Relaxed structures from a DFT study of CH2CH2OH adsorbed on Ru(0001) precovered with 1.9 (EtCp) per nm²

They can include metastable forms and reference structures, such as a clean host or a free molecule. Learned potentials proposed many of the starting structures, and made any amorphous part.

A slab (C23H32ORu100), relaxed in rev-vdW-DF2 with the first 50 atoms held:
156
Lattice="13.5531 0 0 -6.7765 11.7373 0 0 0 25" pbc="T T F"
Ru 0 1.565 6
Ru 2.711 1.565 6
Ru 5.421 1.565 6
Ru 8.132 1.565 6
Ru 10.842 1.565 6
Ru -1.355 3.912 6
Ru 1.355 3.912 6
Ru 4.066 3.912 6
Ru 6.777 3.912 6
Ru 9.487 3.912 6
Ru -2.711 6.26 6
Ru 0 6.26 6
Ru 2.711 6.26 6
Ru 5.421 6.26 6
Ru 8.132 6.26 6
Ru -4.066 8.607 6
Ru -1.355 8.607 6
Ru 1.355 8.607 6
Ru 4.066 8.607 6
Ru 6.776 8.607 6
Ru -5.421 10.955 6
Ru -2.711 10.955 6
Ru 0 10.955 6
Ru 2.711 10.955 6
Ru 5.421 10.955 6
Ru 1.355 0.782 8.138
Ru 4.066 0.782 8.138
Ru 6.777 0.782 8.138
Ru 9.487 0.782 8.138
Ru 12.198 0.782 8.138
Ru 0 3.13 8.138
Ru 2.711 3.13 8.138
Ru 5.421 3.13 8.138
Ru 8.132 3.13 8.138
Ru 10.843 3.13 8.138
Ru -1.355 5.477 8.138
Ru 1.355 5.477 8.138
Ru 4.066 5.477 8.138
Ru 6.777 5.477 8.138
Ru 9.487 5.477 8.138
Ru -2.711 7.825 8.138
Ru 0 7.825 8.138
Ru 2.711 7.825 8.138
Ru 5.421 7.825 8.138
Ru 8.132 7.825 8.138
Ru -4.066 10.172 8.138
Ru -1.355 10.172 8.138
Ru 1.355 10.172 8.138
Ru 4.066 10.172 8.138
Ru 6.777 10.172 8.138
Ru 2.707 6.253 10.245
Ru -2.711 10.963 10.238
Ru 0.002 1.572 10.27
Ru 2.709 1.564 10.275
Ru 5.428 1.569 10.275
Ru 8.142 1.571 10.264
Ru 10.84 1.567 10.262
Ru -1.353 3.906 10.275
Ru 1.347 3.904 10.279
Ru 4.074 3.917 10.299
Ru 6.781 3.915 10.266
Ru 9.486 3.906 10.27
Ru -2.709 6.262 10.281
Ru -0.005 6.255 10.267
Ru 5.42 6.265 10.277
Ru 8.134 6.26 10.269
Ru -4.059 8.609 10.266
Ru -1.361 8.604 10.271
Ru 1.355 8.61 10.281
Ru 4.073 8.604 10.264
Ru 6.78 8.603 10.278
Ru 2.717 10.946 10.271
Ru 5.416 10.948 10.276
Ru -5.418 10.953 10.281
Ru 0.002 10.953 10.281
Ru 1.343 0.757 12.321
Ru 4.064 0.805 12.325
Ru 6.776 0.793 12.344
Ru 12.212 0.756 12.317
Ru 2.709 3.108 12.35
Ru 5.422 3.123 12.322
Ru 10.862 3.14 12.311
Ru -1.352 5.46 12.317
Ru 1.327 5.493 12.316
Ru 6.818 5.484 12.318
Ru 9.48 5.467 12.319
Ru 0.011 7.813 12.312
Ru 8.144 7.81 12.313
Ru 1.38 10.158 12.316
Ru 4.109 10.185 12.332
Ru 6.77 10.195 12.319
Ru 9.511 0.778 12.406
Ru 0.015 3.13 12.403
Ru 4.09 5.483 12.371
Ru 2.709 7.826 12.357
Ru -4.064 10.173 12.377
Ru -1.352 10.157 12.367
Ru 8.143 3.135 12.461
Ru -2.693 7.779 12.459
Ru 5.456 7.83 12.468
C 3.086 6.378 14.408
C -2.702 10.506 14.427
C 8.377 0.367 14.457
C 7.08 1.055 14.456
C 9.435 1.342 14.534
C 7.389 2.499 14.533
C 4.44 5.858 14.485
C 3.124 7.837 14.469
C 4.548 8.21 14.541
C -3.422 8.274 14.538
C -3.895 9.673 14.479
C -1.516 9.663 14.475
C 8.815 2.69 14.592
O 2.589 3.112 14.6
C 0.165 3.17 14.563
C 5.357 7.022 14.583
C -1.983 8.256 14.561
H 2.215 5.788 14.715
H -2.701 11.552 14.746
H 3.353 2.514 14.751
H 1.718 11.066 14.784
H 1.384 1.407 14.86
H -0.732 2.644 14.936
H 6.68 3.223 14.942
H 0.106 4.21 14.932
H 7.271 6.108 14.946
H -0.136 7.209 14.93
H 6.232 0.641 15.011
H 10.403 1.136 14.995
H 10.551 3.881 15.029
H 4.653 4.916 14.997
H -4.022 7.47 14.968
H 2.354 8.404 14.998
H 4.882 9.166 14.953
H -4.803 10.002 14.991
H -0.61 9.984 14.999
C 1.376 2.484 15.136
H 9.034 4.776 15.069
H -1.583 6.209 15.071
H 7.227 7.856 15.199
C 9.493 3.811 15.347
C -1.181 7.212 15.301
C 6.65 6.929 15.357
H 1.446 2.572 16.239
C -1.19 7.447 16.819
C 9.419 3.613 16.868
C 6.418 6.7 16.858
H 5.868 5.764 17.039
H -0.771 8.432 17.073
H 9.881 2.66 17.167
H 8.374 3.604 17.213
H -2.217 7.406 17.213
H -0.593 6.68 17.335
H 5.833 7.524 17.295
H 9.947 4.425 17.392
H 7.377 6.637 17.395

A slab (C23H32ORu100), relaxed in rev-vdW-DF2 with the first 50 atoms held:
156
Lattice="13.5531 0 0 -6.7765 11.7373 0 0 0 25" pbc="T T F"
Ru 0 1.565 6
Ru 2.711 1.565 6
Ru 5.421 1.565 6
Ru 8.132 1.565 6
Ru 10.842 1.565 6
Ru -1.355 3.912 6
Ru 1.355 3.912 6
Ru 4.066 3.912 6
Ru 6.777 3.912 6
Ru 9.487 3.912 6
Ru -2.711 6.26 6
Ru 0 6.26 6
Ru 2.711 6.26 6
Ru 5.421 6.26 6
Ru 8.132 6.26 6
Ru -4.066 8.607 6
Ru -1.355 8.607 6
Ru 1.355 8.607 6
Ru 4.066 8.607 6
Ru 6.776 8.607 6
Ru -5.421 10.955 6
Ru -2.711 10.955 6
Ru 0 10.955 6
Ru 2.711 10.955 6
Ru 5.421 10.955 6
Ru 1.355 0.782 8.138
Ru 4.066 0.782 8.138
Ru 6.777 0.782 8.138
Ru 9.487 0.782 8.138
Ru 12.198 0.782 8.138
Ru 0 3.13 8.138
Ru 2.711 3.13 8.138
Ru 5.421 3.13 8.138
Ru 8.132 3.13 8.138
Ru 10.843 3.13 8.138
Ru -1.355 5.477 8.138
Ru 1.355 5.477 8.138
Ru 4.066 5.477 8.138
Ru 6.777 5.477 8.138
Ru 9.487 5.477 8.138
Ru -2.711 7.825 8.138
Ru 0 7.825 8.138
Ru 2.711 7.825 8.138
Ru 5.421 7.825 8.138
Ru 8.132 7.825 8.138
Ru -4.066 10.172 8.138
Ru -1.355 10.172 8.138
Ru 1.355 10.172 8.138
Ru 4.066 10.172 8.138
Ru 6.777 10.172 8.138
Ru 4.063 8.607 10.25
Ru 6.777 8.612 10.248
Ru 0.003 1.567 10.273
Ru 2.71 1.565 10.259
Ru 5.426 1.563 10.273
Ru 8.133 1.569 10.273
Ru 10.847 1.575 10.276
Ru -1.35 3.909 10.259
Ru 1.351 3.904 10.275
Ru 4.064 3.905 10.268
Ru 6.771 3.919 10.289
Ru 9.481 3.916 10.27
Ru -2.718 6.265 10.274
Ru -0.007 6.251 10.274
Ru 2.718 6.266 10.287
Ru 5.419 6.256 10.258
Ru 8.119 6.261 10.288
Ru -4.068 8.613 10.287
Ru -1.357 8.606 10.282
Ru 1.368 8.607 10.273
Ru -5.421 10.954 10.27
Ru -2.71 10.955 10.256
Ru 0.005 10.96 10.265
Ru 2.717 10.958 10.285
Ru 5.421 10.956 10.285
Ru 12.211 0.731 12.33
Ru 1.332 0.776 12.321
Ru 6.825 0.815 12.335
Ru 9.49 0.78 12.328
Ru 2.719 3.128 12.319
Ru 5.422 3.129 12.321
Ru 8.107 3.095 12.329
Ru 1.39 5.435 12.299
Ru 4.042 5.44 12.338
Ru 9.478 5.484 12.321
Ru -2.697 7.814 12.315
Ru 0.027 7.829 12.34
Ru 5.411 7.839 12.34
Ru 1.378 10.197 12.347
Ru 4.078 10.197 12.321
Ru 6.763 10.192 12.326
Ru 4.062 0.813 12.352
Ru 0.009 3.114 12.446
Ru 10.828 3.112 12.376
Ru -1.342 5.484 12.371
Ru 6.779 5.463 12.431
Ru 2.656 7.828 12.377
Ru 8.148 7.823 12.406
Ru -4.039 10.19 12.417
Ru -1.355 10.167 12.357
H 0.441 7.675 14.281
C 1.593 7.744 14.272
C -2.435 4.522 14.414
C -1.536 11.503 14.406
C 3.999 0.54 14.477
C -0.923 2.741 14.527
C 11.183 3.067 14.505
C -0.16 3.957 14.547
C -1.1 5.096 14.485
H 3.923 5.412 14.513
C 5.95 6.238 14.546
C 8.142 7.115 14.51
C 5.845 7.699 14.453
C 7.221 8.223 14.45
C -3.297 9.954 14.523
C -1.825 10.088 14.484
C -3.862 11.276 14.493
C 7.34 5.873 14.556
O 1.455 10.161 14.618
H 2.179 10.827 14.644
H 6.206 0.186 14.714
H 10.228 5.072 14.74
H 1.872 6.801 14.781
H 7.451 9.229 14.813
H -0.56 1.793 14.931
H -4.857 11.517 14.878
H 3.051 2.391 15.035
H 0.837 4.04 14.983
H 7.695 4.952 15.024
H -0.908 6.033 15.014
H 9.133 7.175 14.964
H 5.059 8.237 14.99
H -3.788 9.109 15.003
H -1.158 9.383 14.981
H 10.263 1.229 15.111
H 4.816 2.395 15.111
H 9.178 2.618 15.125
H 5.185 4.344 15.143
C 4.859 5.393 15.139
C 1.924 8.906 15.195
C 3.926 1.78 15.334
C 10.208 2.303 15.373
H 3.012 8.969 15.356
H 1.423 8.816 16.177
C 4.461 5.832 16.555
H 4.048 6.851 16.564
C 3.868 1.466 16.836
C 10.477 2.496 16.872
H 3.699 5.153 16.967
H 2.968 0.884 17.086
H 4.745 0.879 17.148
H 11.489 2.157 17.141
H 10.393 3.557 17.155
H 5.336 5.816 17.224
H 3.849 2.392 17.432
H 9.756 1.926 17.477

A slab (C23H32ORu100), relaxed in rev-vdW-DF2 with the first 50 atoms held:
156
Lattice="13.5531 0 0 -6.7765 11.7373 0 0 0 25" pbc="T T F"
Ru 0 1.565 6
Ru 2.711 1.565 6
Ru 5.421 1.565 6
Ru 8.132 1.565 6
Ru 10.842 1.565 6
Ru -1.355 3.912 6
Ru 1.355 3.912 6
Ru 4.066 3.912 6
Ru 6.777 3.912 6
Ru 9.487 3.912 6
Ru -2.711 6.26 6
Ru 0 6.26 6
Ru 2.711 6.26 6
Ru 5.421 6.26 6
Ru 8.132 6.26 6
Ru -4.066 8.607 6
Ru -1.355 8.607 6
Ru 1.355 8.607 6
Ru 4.066 8.607 6
Ru 6.776 8.607 6
Ru -5.421 10.955 6
Ru -2.711 10.955 6
Ru 0 10.955 6
Ru 2.711 10.955 6
Ru 5.421 10.955 6
Ru 1.355 0.782 8.138
Ru 4.066 0.782 8.138
Ru 6.777 0.782 8.138
Ru 9.487 0.782 8.138
Ru 12.198 0.782 8.138
Ru 0 3.13 8.138
Ru 2.711 3.13 8.138
Ru 5.421 3.13 8.138
Ru 8.132 3.13 8.138
Ru 10.843 3.13 8.138
Ru -1.355 5.477 8.138
Ru 1.355 5.477 8.138
Ru 4.066 5.477 8.138
Ru 6.777 5.477 8.138
Ru 9.487 5.477 8.138
Ru -2.711 7.825 8.138
Ru 0 7.825 8.138
Ru 2.711 7.825 8.138
Ru 5.421 7.825 8.138
Ru 8.132 7.825 8.138
Ru -4.066 10.172 8.138
Ru -1.355 10.172 8.138
Ru 1.355 10.172 8.138
Ru 4.066 10.172 8.138
Ru 6.777 10.172 8.138
Ru 10.834 1.562 10.236
Ru -0.002 1.571 10.267
Ru 2.708 1.569 10.259
Ru 5.418 1.568 10.265
Ru 8.125 1.565 10.273
Ru -1.349 3.911 10.275
Ru 1.353 3.909 10.283
Ru 4.068 3.907 10.271
Ru 6.77 3.908 10.266
Ru 9.49 3.917 10.285
Ru -2.706 6.266 10.284
Ru -0.001 6.264 10.268
Ru 2.714 6.26 10.28
Ru 5.421 6.257 10.258
Ru 8.138 6.273 10.277
Ru -4.061 8.612 10.264
Ru -1.354 8.609 10.264
Ru 1.365 8.602 10.283
Ru 4.059 8.603 10.272
Ru 6.778 8.612 10.267
Ru -2.709 10.949 10.278
Ru -5.428 10.964 10.265
Ru -0.002 10.954 10.291
Ru 2.711 10.952 10.273
Ru 5.421 10.958 10.289
Ru 1.386 0.811 12.32
Ru 4.042 0.803 12.32
Ru 6.775 0.758 12.319
Ru 9.475 0.768 12.324
Ru 2.722 3.121 12.327
Ru -1.339 5.502 12.322
Ru 1.375 5.472 12.32
Ru 4.045 5.474 12.315
Ru 9.512 5.489 12.312
Ru -0.01 7.8 12.316
Ru 5.413 7.834 12.316
Ru -1.343 10.188 12.315
Ru 4.099 10.162 12.321
Ru 6.752 10.175 12.328
Ru 12.198 0.779 12.37
Ru 8.112 3.107 12.352
Ru 10.854 3.136 12.369
Ru 6.766 5.481 12.377
Ru 2.701 7.827 12.396
Ru 8.129 7.83 12.36
Ru -4.053 10.201 12.373
Ru 1.371 10.17 12.361
Ru 5.41 3.116 12.458
Ru 0.023 3.16 12.46
Ru -2.707 7.832 12.465
C 11.199 1.775 14.414
C 7.665 4.688 14.433
C -5.07 9.377 14.435
C 12.516 1.153 14.477
C -0.061 2.26 14.548
C 7.644 3.225 14.465
C 11.34 3.222 14.477
C 6.313 5.191 14.503
C 8.55 7.92 14.473
C -3.735 9.923 14.505
C 6.219 2.821 14.575
C -0.76 3.515 14.573
C 5.423 4.015 14.562
C -3.564 7.578 14.559
C 2.568 7.915 14.557
C -2.789 8.786 14.586
O 1.514 10.096 14.611
H 10.288 1.254 14.727
H 8.539 5.261 14.75
H 7.588 9.932 14.734
H 6.338 0.683 14.842
H 1.7 11.049 14.753
H -0.746 5.649 14.874
H 3.433 7.342 14.936
H 1.658 7.397 14.913
H -0.927 9.823 14.891
H 3.583 9.803 14.856
H 12.676 0.206 14.998
H 0.94 2.131 14.966
H 8.411 2.679 15.023
H 10.607 3.84 15.004
H 4.413 4.065 14.974
H 6.039 6.144 14.958
H -3.205 6.648 15.008
H 7.797 7.353 15.023
H -3.513 10.889 14.964
H 4.742 1.371 15.134
H 0.814 4.867 15.128
H -0.815 8.076 15.062
C 2.63 9.303 15.136
C 5.819 1.556 15.293
C -0.27 4.742 15.304
C -1.464 8.941 15.288
H 2.527 9.319 16.24
C 6.133 1.613 16.796
C -0.561 4.679 16.811
C -1.627 9.089 16.808
H 7.209 1.76 16.975
H -1.641 4.594 17.007
H -2.257 9.957 17.058
H -2.099 8.195 17.243
H 5.831 0.679 17.292
H 5.597 2.447 17.275
H -0.067 3.809 17.269
H -0.195 5.587 17.314
H -0.647 9.23 17.289

A slab (C23H32ORu100), relaxed in rev-vdW-DF2 with the first 50 atoms held:
156
Lattice="13.5531 0 0 -6.7765 11.7373 0 0 0 25" pbc="T T F"
Ru 0 1.565 6
Ru 2.711 1.565 6
Ru 5.421 1.565 6
Ru 8.132 1.565 6
Ru 10.842 1.565 6
Ru -1.355 3.912 6
Ru 1.355 3.912 6
Ru 4.066 3.912 6
Ru 6.777 3.912 6
Ru 9.487 3.912 6
Ru -2.711 6.26 6
Ru 0 6.26 6
Ru 2.711 6.26 6
Ru 5.421 6.26 6
Ru 8.132 6.26 6
Ru -4.066 8.607 6
Ru -1.355 8.607 6
Ru 1.355 8.607 6
Ru 4.066 8.607 6
Ru 6.776 8.607 6
Ru -5.421 10.955 6
Ru -2.711 10.955 6
Ru 0 10.955 6
Ru 2.711 10.955 6
Ru 5.421 10.955 6
Ru 1.355 0.782 8.138
Ru 4.066 0.782 8.138
Ru 6.777 0.782 8.138
Ru 9.487 0.782 8.138
Ru 12.198 0.782 8.138
Ru 0 3.13 8.138
Ru 2.711 3.13 8.138
Ru 5.421 3.13 8.138
Ru 8.132 3.13 8.138
Ru 10.843 3.13 8.138
Ru -1.355 5.477 8.138
Ru 1.355 5.477 8.138
Ru 4.066 5.477 8.138
Ru 6.777 5.477 8.138
Ru 9.487 5.477 8.138
Ru -2.711 7.825 8.138
Ru 0 7.825 8.138
Ru 2.711 7.825 8.138
Ru 5.421 7.825 8.138
Ru 8.132 7.825 8.138
Ru -4.066 10.172 8.138
Ru -1.355 10.172 8.138
Ru 1.355 10.172 8.138
Ru 4.066 10.172 8.138
Ru 6.777 10.172 8.138
Ru -0.005 6.263 10.249
Ru 0.005 1.574 10.278
Ru 2.712 1.564 10.256
Ru 5.42 1.562 10.258
Ru 8.122 1.565 10.268
Ru 10.843 1.575 10.267
Ru -1.359 3.91 10.26
Ru 1.35 3.903 10.278
Ru 4.066 3.908 10.283
Ru 6.773 3.912 10.281
Ru 9.503 3.915 10.275
Ru -2.71 6.266 10.267
Ru 2.714 6.26 10.276
Ru 5.417 6.265 10.272
Ru 8.126 6.266 10.274
Ru -4.065 8.602 10.288
Ru -1.367 8.606 10.254
Ru 1.349 8.616 10.266
Ru 4.074 8.606 10.258
Ru 6.775 8.599 10.273
Ru 5.417 10.944 10.273
Ru -5.421 10.956 10.28
Ru -2.715 10.951 10.265
Ru -0.007 10.959 10.287
Ru 2.704 10.956 10.284
Ru 1.346 0.777 12.325
Ru 6.778 0.754 12.331
Ru 12.227 0.769 12.34
Ru 0.006 3.112 12.319
Ru 8.118 3.169 12.302
Ru 1.343 5.466 12.307
Ru 4.064 5.466 12.311
Ru 6.809 5.493 12.321
Ru 9.457 5.475 12.318
Ru -0.023 7.825 12.338
Ru 8.12 7.811 12.328
Ru -4.083 10.177 12.328
Ru -1.341 10.185 12.324
Ru 1.304 10.193 12.333
Ru 4.072 10.165 12.331
Ru 6.82 10.171 12.316
Ru 4.066 0.77 12.378
Ru 9.48 0.809 12.354
Ru 2.681 3.145 12.447
Ru 10.813 3.065 12.377
Ru 5.451 3.151 12.413
Ru -1.365 5.433 12.413
Ru -2.741 7.813 12.447
Ru 2.705 7.817 12.358
Ru 5.417 7.823 12.467
H 9.524 1.205 14.271
C 10.174 2.167 14.26
C 5.3 2.177 14.442
C -0.355 7.524 14.44
C 2.827 9.063 14.403
C 4.119 1.28 14.498
H -0.421 1.472 14.456
C 2.953 2.196 14.496
C 3.397 3.569 14.51
C 4.878 3.557 14.492
C -1.954 5.772 14.512
C -0.545 6.062 14.46
C 3.113 7.648 14.492
C -1.705 8.105 14.483
C 4.078 9.812 14.45
C -2.695 7.058 14.559
C 4.584 7.514 14.569
C 5.167 8.826 14.575
O 12.302 0.967 14.651
H 9.483 2.885 14.746
H 1.868 9.515 14.685
H -3.988 10.449 14.702
H 6.267 1.841 14.831
H 0.223 5.372 14.824
H 6.948 10.036 14.777
H 1.995 1.888 14.916
H 5.48 4.345 14.949
H -1.884 9.11 14.871
H 2.828 4.372 14.985
H -2.367 4.868 14.962
H 5.071 6.654 15.034
H 2.44 6.927 14.96
H 0.45 7.984 15.02
H 4.144 10.777 14.955
H 8.868 6.42 15.075
C 11.318 1.879 15.22
H -4.409 8.161 15.186
H 7.14 8.329 15.202
C 6.448 9.178 15.281
H -1.687 11.296 15.323
C -3.948 7.183 15.391
C 4.189 0.166 15.533
H 11.823 2.816 15.505
C -3.811 11.006 15.648
H -4.73 11.577 15.854
H 10.964 1.384 16.143
H 4.366 0.643 16.52
H -3.685 10.267 16.455
C 6.216 9.542 16.755
H 5.595 10.445 16.849
C -3.662 7.044 16.893
H -3.226 6.061 17.128
H -2.952 7.814 17.232
H 5.708 8.721 17.285
H 7.175 9.736 17.259
H 8.964 7.151 17.478
